Relaxed surfaces of YAg2In (Fm-3m)

Miller indices refer to the conventional cell with roughly a = 6.9 Å. A slab's termination, or an adsorbate's site, needn't be the most stable one. Unless it was free, the lattice is the bulk crystal's, which may come from another functional.

A (110) slab (12 Ag, 6 In and 6 Y atoms), relaxed in r2SCAN+rVV10:
24
Lattice="4.8889 0 0 0 6.914 0 0 0 27.5223" pbc="T T F"
Y 0 0 7.564
Ag 2.444 1.842 7.633
Ag 2.444 5.072 7.633
In 0 3.457 7.684
In 2.444 0 10.067
Ag 0 1.669 10.059
Y 2.444 3.457 10.123
Ag 0 5.245 10.059
Y 0 0 12.529
In 0 3.457 12.505
Ag 2.444 1.709 12.559
Ag 2.444 5.205 12.559
In 2.444 0 15.017
Ag 0 1.748 14.963
Y 2.444 3.457 14.993
Ag 0 5.166 14.963
Y 0 0 17.4
Ag 2.444 1.788 17.463
In 0 3.457 17.455
Ag 2.444 5.126 17.463
In 2.444 0 19.838
Ag 0 1.615 19.89
Ag 0 5.299 19.89
Y 2.444 3.457 19.958

A (211) slab (16 Ag, 8 In and 8 Y atoms), relaxed in r2SCAN+rVV10 with the first 16 atoms held:
32
Lattice="4.8889 0 0 0 11.9754 0 0 0 25.1792" pbc="T T F"
In 2.444 1.996 10.473
Ag 2.444 4.99 10.473
Y 2.444 7.984 10.473
Ag 2.444 10.977 10.473
Ag 0 0.998 11.884
Y 0 3.992 11.884
Ag 0 6.986 11.884
In 0 9.979 11.884
Y 2.444 0 13.295
Ag 2.444 2.994 13.295
In 2.444 5.988 13.295
Ag 2.444 8.982 13.295
In 0 1.996 14.707
Ag 0 4.99 14.707
Y 0 7.984 14.707
Ag 0 10.977 14.707
Y 2.444 3.944 7.74
In 2.444 9.964 7.738
Ag 2.444 0.932 7.842
Ag 2.444 7.033 7.766
Ag 0 8.559 8.168
Ag 0 2.691 8.881
In 0 5.776 8.938
Y 0 11.652 8.968
Y 2.444 4.315 16.211
In 2.444 10.192 16.241
Ag 2.444 1.301 16.298
Ag 2.444 7.408 17.011
Ag 0 3.06 17.337
Y 0 0.048 17.439
In 0 6.004 17.441
Ag 0 8.935 17.413

A (311) slab (28 Ag, 14 In and 14 Y atoms), relaxed in r2SCAN+rVV10:
56
Lattice="4.8889 0 0 0 16.2147 0 0 0 29.8925" pbc="T T F"
Y 0 0.189 7.992
Ag 2.444 5.924 8.3
Ag 0 13.332 8.39
In 0 10.346 8.682
In 2.444 2.171 8.778
Ag 0 7.405 8.922
Ag 2.444 15.045 9.081
Ag 2.444 8.921 9.216
Y 0 4.418 9.575
Y 2.444 12.084 9.636
Ag 0 1.661 10.47
In 2.444 6.55 10.945
In 0 14.762 10.852
Ag 2.444 3.595 11.327
Ag 0 11.799 11.364
Y 0 8.836 11.582
Y 2.444 0.59 11.782
Ag 2.444 13.804 12.15
Ag 0 5.847 12.326
In 2.444 11.017 12.897
In 0 2.989 12.996
Ag 2.444 8.15 13.345
Ag 0 0.057 13.414
Y 2.444 5.146 13.931
Y 0 13.277 13.881
Ag 0 10.239 14.311
Ag 2.444 2.163 14.397
In 0 7.37 14.946
In 2.444 15.478 14.946
Ag 2.444 12.577 15.496
Ag 0 4.502 15.582
Y 0 1.463 16.011
Y 2.444 9.595 15.961
Ag 2.444 6.59 16.548
Ag 0 14.683 16.478
In 0 11.751 16.897
In 2.444 3.723 16.995
Ag 0 8.894 17.567
Ag 2.444 0.937 17.742
Y 2.444 14.15 18.111
Y 0 5.905 18.31
Ag 0 2.941 18.529
Ag 2.444 11.146 18.565
In 2.444 8.191 18.947
In 0 16.194 19.041
Ag 0 13.08 19.422
Y 2.444 2.657 20.257
Y 0 10.322 20.317
Ag 2.444 5.82 20.677
Ag 2.444 15.911 20.812
Ag 0 7.335 20.971
In 2.444 12.57 21.115
In 0 4.395 21.211
Ag 0 1.409 21.503
Ag 2.444 8.817 21.593
Y 0 14.552 21.9

A (100) slab (10 Ag, 5 In and 5 Y atoms), relaxed in r2SCAN+rVV10 with the first 8 atoms held:
20
Lattice="4.8889 0 0 0 4.8889 0 0 0 30.8564" pbc="T T F"
Ag 2.444 0 12.835
Ag 0 2.444 12.835
Y 0 0 14.564
In 2.444 2.444 14.564
Ag 2.444 0 16.292
Ag 0 2.444 16.292
In 0 0 18.021
Y 2.444 2.444 18.021
Y 0 0 7.59
In 2.444 2.444 7.68
Ag 2.444 0 9.344
Ag 0 2.444 9.344
In 0 0 11.094
Y 2.444 2.444 11.135
Ag 2.444 0 19.728
Ag 0 2.444 19.728
Y 0 0 21.418
In 2.444 2.444 21.562
Ag 2.444 0 23.177
Ag 0 2.444 23.177

A (531) slab (18 Ag, 9 In and 9 Y atoms), relaxed in r2SCAN+rVV10 with the first 14 atoms held:
36
Lattice="8.4679 0 0 -1.4113 8.3494 0 0 0 25.5259" pbc="T T F"
Ag 5.645 3.817 10.864
Y 4.234 6.441 11.156
Ag 4.234 0.716 11.448
In 2.823 3.34 11.74
Ag 1.411 5.964 12.033
Y 1.411 0.239 12.325
Ag 0 2.863 12.617
In 7.057 5.487 12.909
Ag 5.645 8.111 13.201
Y 5.645 2.386 13.493
Ag 4.234 5.01 13.786
In 2.823 7.634 14.078
Ag 2.823 1.908 14.37
Y 1.411 4.533 14.662
Y 7.085 8.097 7.793
Ag 6.955 2.396 8.19
In 5.806 5.169 8.288
Ag 4.169 8.089 8.534
Ag 3.017 5.404 8.62
Y 4.011 2.368 8.837
In 1.351 7.536 9.407
Ag 1.237 1.696 9.592
Y 0.134 4.398 9.815
Ag 7.055 6.867 10.397
In 7.046 1.166 10.696
Ag 0.07 7.198 14.849
In 0.037 1.419 15.148
Y 5.826 6.375 15.857
Ag 5.808 0.764 16.188
In 4.236 3.476 16.386
Ag 7.106 3.538 16.461
Ag 2.917 6.164 16.657
Y 2.879 0.45 16.996
Ag 1.415 3.197 17.244
In 0.107 5.886 17.458
Ag 8.389 0.119 17.631

A (531) slab (36 Ag, 18 In and 18 Y atoms), relaxed in r2SCAN+rVV10 with the first 26 atoms held:
72
Lattice="8.4679 0 0 2.8226 16.6988 0 0 0 25.8181" pbc="T T F"
Ag 8.468 2.863 11.156
Ag 9.879 11.212 11.156
Y 2.823 3.817 11.448
Y 4.234 12.166 11.448
Ag 5.645 4.771 11.74
Ag 7.057 13.121 11.74
In 8.468 5.725 12.033
In 9.879 14.075 12.033
Ag 2.823 6.68 12.325
Ag 4.234 15.029 12.325
Y 5.645 7.634 12.617
Y 7.057 15.983 12.617
Ag 7.057 0.239 12.909
Ag 8.468 8.588 12.909
In 1.411 1.193 13.201
In 2.823 9.542 13.201
Ag 4.234 2.147 13.493
Ag 5.645 10.496 13.493
Y 7.057 3.101 13.786
Y 8.468 11.451 13.786
Ag 1.411 4.055 14.078
Ag 2.823 12.405 14.078
In 4.234 5.01 14.37
In 5.645 13.359 14.37
Ag 7.057 5.964 14.662
Ag 8.468 14.313 14.662
Ag 2.628 8.013 7.758
Y 5.454 9.466 8.124
Y 4.107 0.708 8.19
Ag 8.489 9.611 8.201
Ag 4.916 12.473 8.432
Ag 6.928 1.981 8.45
In 2.589 10.86 8.534
In 1.405 2.565 8.592
Ag 2.065 5.32 8.723
Ag 4.538 3.669 8.891
Y 8.094 12.618 9.002
Y 7.431 4.814 9.12
Ag 2.487 13.711 9.385
In 4.418 6.535 9.633
In 5.669 14.839 9.737
Ag 7.03 7.628 9.845
Ag 8.578 15.508 9.802
Y 2.84 16.668 10.117
Y 1.417 8.196 10.323
Ag 2.735 0.966 10.695
Ag 4.165 9.315 10.711
In 5.63 1.822 10.948
In 7.03 10.283 10.957
Y 1.386 7.019 14.934
Y 2.821 15.405 15.013
Ag 4.281 7.838 15.16
Ag 5.689 16.146 15.153
In 5.619 0.476 15.45
In 6.968 8.834 15.578
Y 2.484 2.247 16.142
Y 4.027 10.608 16.224
Ag 6.969 11.654 16.394
Ag 5.411 3.275 16.492
In 8.36 4.328 16.681
Ag 9.405 9.851 16.666
In 9.856 12.701 16.677
Ag 7.939 1.496 16.789
Ag 2.765 5.159 16.879
Ag 4.227 13.562 16.912
Y 5.581 6.242 17.286
Y 7.073 14.569 17.291
Ag 8.581 7.12 17.47
Ag 10.014 15.521 17.608
In 2.893 7.964 17.713
In 4.419 16.348 17.802
Ag 4.39 0.841 17.952

A (531) slab (36 Ag, 18 In and 18 Y atoms), relaxed in r2SCAN+rVV10 with the first 26 atoms held:
72
Lattice="8.4679 0 0 2.8226 16.6988 0 0 0 25.8181" pbc="T T F"
Y 7.057 3.101 11.156
Y 8.468 11.451 11.156
Ag 1.411 4.055 11.448
Ag 2.823 12.405 11.448
In 4.234 5.01 11.74
In 5.645 13.359 11.74
Ag 7.057 5.964 12.033
Ag 8.468 14.313 12.033
Y 1.411 6.918 12.325
Y 2.823 15.268 12.325
Ag 4.234 7.872 12.617
Ag 5.645 16.222 12.617
In 5.645 0.477 12.909
In 7.057 8.827 12.909
Ag 8.468 1.431 13.201
Ag 9.879 9.781 13.201
Y 2.823 2.386 13.493
Y 4.234 10.735 13.493
Ag 5.645 3.34 13.786
Ag 7.057 11.689 13.786
In 8.468 4.294 14.078
In 9.879 12.643 14.078
Ag 2.823 5.248 14.37
Ag 4.234 13.598 14.37
Y 5.645 6.202 14.662
Y 7.057 14.552 14.662
Y 10.976 16.651 7.795
Ag 2.538 1.013 8.125
Ag 4.066 9.223 8.18
In 5.541 1.882 8.334
In 6.888 10.29 8.339
Ag 8.443 2.881 8.488
Ag 9.792 11.138 8.568
Y 2.845 3.891 8.8
Y 4.28 12.186 8.839
Ag 7.196 13.053 9.027
Ag 5.744 4.754 9.094
Ag 8.955 8.509 9.399
In 9.94 14.041 9.375
In 8.55 5.688 9.453
Ag 4.312 15.076 9.53
Ag 2.988 6.813 9.636
Y 5.937 7.702 9.949
Y 7.102 15.96 9.877
Ag 7.005 0.253 10.398
In 1.352 1.179 10.657
In 2.836 9.569 10.679
Ag 4.153 2.148 10.873
Ag 5.618 10.532 10.969
Ag 9.907 15.471 14.85
Ag 8.549 7.156 14.945
In 4.221 16.434 15.139
In 2.882 8.125 15.161
Ag 5.697 9.051 15.42
Y 6.765 1.601 15.869
Y 8.422 10.042 15.941
Ag 1.246 2.49 16.182
Ag 2.744 10.926 16.288
Ag 3.747 0.795 16.419
In 4.151 3.616 16.365
In 5.584 11.962 16.443
Ag 6.957 4.549 16.724
Ag 8.328 12.949 16.791
Y 1.389 5.413 17.018
Y 2.777 13.816 16.979
Ag 5.733 14.864 17.25
Ag 4.259 6.423 17.33
In 7.161 7.422 17.484
In 8.636 15.713 17.479
Ag 0.168 0.08 17.638
Ag 1.696 8.291 17.693
Y 4.549 9.351 18.024

A (331) slab (28 Ag, 14 In and 14 Y atoms), relaxed in r2SCAN+rVV10 with the first 22 atoms held:
56
Lattice="9.7778 0 0 2.4445 10.6552 0 0 0 26.4032" pbc="T T F"
In 2.444 0.561 11.219
In 7.333 0.561 11.219
Ag 2.444 9.534 11.615
Ag 7.333 9.534 11.615
Y 4.889 7.851 12.012
Y 9.778 7.851 12.012
Ag 2.444 6.169 12.409
Ag 7.333 6.169 12.409
In 4.889 4.486 12.805
In 9.778 4.486 12.805
Ag 2.444 2.804 13.202
Ag 7.333 2.804 13.202
Y 4.889 1.122 13.598
Y 9.778 1.122 13.598
Ag 4.889 10.094 13.995
Ag 9.778 10.094 13.995
In 2.444 8.412 14.391
In 7.333 8.412 14.391
Ag 4.889 6.73 14.788
Ag 9.778 6.73 14.788
Y 2.444 5.047 15.184
Y 7.333 5.047 15.184
Ag 7.336 5.004 7.827
In 4.918 3.295 8.239
In 9.754 3.299 8.24
Ag 2.451 1.761 8.54
Ag 7.335 1.752 8.554
Y 0.016 0.03 8.812
Y 4.88 0.02 8.817
Ag 4.899 5.972 9.209
Ag 9.773 5.982 9.198
Ag 4.89 8.94 9.241
Ag 9.782 8.969 9.253
In 7.338 7.399 9.649
In 2.445 7.373 9.665
Y 2.444 4.157 10.259
Y 7.336 4.05 10.458
Ag 4.846 2.244 10.907
Ag 9.819 2.238 10.907
Ag 4.869 3.397 15.474
Ag 9.804 3.377 15.494
In 2.466 1.711 15.79
In 7.313 1.626 15.95
Ag 0.055 0.041 16.565
Ag 7.257 10.583 16.565
Y 4.838 8.957 16.835
Y 9.802 9.04 16.808
Ag 7.336 7.336 17.145
Ag 2.407 7.214 17.218
In 4.797 5.642 17.497
In 9.811 5.66 17.501
Ag 2.4 3.932 17.997
Y 5.152 2.456 18.184
Y 9.415 2.505 18.226
Ag 7.292 4.704 18.34
Ag 2.363 1.058 18.404

A (331) slab (28 Ag, 14 In and 14 Y atoms), relaxed in r2SCAN+rVV10 with the first 22 atoms held:
56
Lattice="9.7778 0 0 2.4445 10.6552 0 0 0 26.4032" pbc="T T F"
Ag 2.444 9.534 11.219
Ag 7.333 9.534 11.219
Y 4.889 7.851 11.615
Y 9.778 7.851 11.615
Ag 2.444 6.169 12.012
Ag 7.333 6.169 12.012
In 4.889 4.486 12.409
In 9.778 4.486 12.409
Ag 2.444 2.804 12.805
Ag 7.333 2.804 12.805
Y 4.889 1.122 13.202
Y 9.778 1.122 13.202
Ag 4.889 10.094 13.598
Ag 9.778 10.094 13.598
In 2.444 8.412 13.995
In 7.333 8.412 13.995
Ag 4.889 6.73 14.391
Ag 9.778 6.73 14.391
Y 2.444 5.047 14.788
Y 7.333 5.047 14.788
Ag 4.889 3.365 15.184
Ag 9.778 3.365 15.184
In 4.893 3.186 7.794
Ag 2.508 1.559 8.282
Ag 7.361 1.69 8.27
Y 7.426 10.607 8.407
Y 2.427 10.554 8.452
Ag 4.899 5.949 8.77
Ag 9.802 8.714 8.784
Ag 4.925 8.937 8.838
In 2.457 7.322 9.269
In 7.352 7.327 9.277
Ag 9.789 5.616 9.655
Y 2.646 4.058 9.924
Y 7.139 4.086 9.938
Ag 9.781 2.489 10.075
Ag 4.898 2.111 10.518
In 2.386 0.54 10.88
In 7.396 0.552 10.876
In 2.503 1.703 15.523
In 7.271 1.692 15.527
Ag 9.769 0.132 15.885
Ag 7.331 10.409 16.328
Y 4.688 8.84 16.479
Y 9.972 8.812 16.466
Ag 7.323 7.283 16.748
In 4.876 5.576 17.135
In 9.759 5.571 17.127
Ag 2.409 3.962 17.566
Ag 7.309 4.184 17.619
Ag 2.434 6.949 17.634
Y 4.906 2.345 17.951
Y 9.685 2.292 17.996
Ag 7.306 0.553 18.134
Ag 2.381 0.684 18.122
In 2.441 9.712 18.609

A (311) slab (14 Ag, 7 In and 7 Y atoms), relaxed in r2SCAN+rVV10 with the first 10 atoms held:
28
Lattice="4.8889 0 0 -2.4445 8.1074 0 0 0 29.3713" pbc="T T F"
Ag 0 5.896 12.34
In 0 2.948 12.862
Ag 0 0 13.383
Y 2.444 5.159 13.904
Ag 2.444 2.211 14.425
In 0 7.37 14.946
Ag 0 4.422 15.467
Y 0 1.474 15.989
Ag 2.444 6.633 16.51
In 2.444 3.685 17.031
Y 0 0.361 7.794
Ag 2.444 5.447 8.251
In 2.444 2.312 8.696
Ag 0 7.264 8.922
Y 0 4.409 9.621
Ag 0 1.589 10.346
In 2.444 6.687 10.802
Ag 2.444 3.691 11.306
Y 2.444 0.699 11.759
Ag 2.444 0.778 17.605
Y 0 5.875 18.231
Ag 0 2.94 18.494
In 0 0.044 19.039
Y 2.444 2.597 20.148
Ag 2.444 5.769 20.582
Ag 0 7.544 20.705
In 0 4.4 21.15
Ag 0 1.405 21.478

A (331) slab (14 Ag, 7 In and 7 Y atoms), relaxed in r2SCAN+rVV10 with the first 10 atoms held:
28
Lattice="4.8889 0 0 2.4445 10.6552 0 0 0 26.0067" pbc="T T F"
In 2.444 0.561 11.219
Ag 2.444 9.534 11.615
Y 4.889 7.851 12.012
Ag 2.444 6.169 12.409
In 4.889 4.486 12.805
Ag 2.444 2.804 13.202
Y 4.889 1.122 13.598
Ag 4.889 10.094 13.995
In 2.444 8.412 14.391
Ag 4.889 6.73 14.788
Ag 2.444 4.953 7.793
In 4.888 3.322 8.194
Ag 2.444 1.799 8.481
Y 4.888 0.048 8.824
Ag 4.889 6.037 9.037
Ag 4.888 8.975 9.257
In 2.444 7.369 9.648
Y 2.445 4.062 10.446
Ag 4.89 2.252 10.887
Y 2.444 5.031 15.256
Ag 4.888 3.393 15.424
In 2.441 1.639 16.034
Ag 2.441 10.566 16.466
Y 4.886 8.984 16.825
Ag 2.44 7.256 17.252
In 4.885 5.649 17.518
Y 4.883 2.415 18.109
Ag 2.44 4.312 18.178

A (111) slab (8 Ag, 4 In and 4 Y atoms), relaxed in r2SCAN+rVV10 with the first 6 atoms held:
16
Lattice="4.8889 0 0 -2.4445 4.2339 0 0 0 30.2692" pbc="T T F"
In 2.444 1.411 12.64
Ag 0 0 13.638
Y 0 2.823 14.636
Ag 2.444 1.411 15.634
In 0 0 16.632
Ag 0 2.823 17.629
Ag 0 0 7.786
Ag 2.444 1.411 8.599
In 0 2.823 8.754
Y 0 0 10.594
Ag 0 2.823 11.669
Y 2.444 1.411 18.671
Ag 0 0 19.57
In 0 2.823 20.669
Ag 2.444 1.411 21.753
Y 0 0 22.498
